Relaxed structures: bilayer ScPS4

The layers stand free in vacuum.

One layer alone (2 P, 8 S and 2 Sc atoms), relaxed in r2SCAN+rVV10:
12
Lattice="6.1888 -0.031 0 -5.2293 6.4111 0 0 0 25.92" pbc="T T F"
S -3.15 4.176 13.847
S -0.372 2.308 14.578
S -0.126 5.425 14.857
P -1.539 3.948 15.017
S 2.417 0.997 15.648
Sc 1.587 3.631 15.88
Sc 4.844 1.038 16.723
S -2.175 3.702 16.956
P 1.781 0.752 17.587
S 1.327 5.655 17.746
S 0.614 2.392 18.025
S 3.392 0.523 18.756
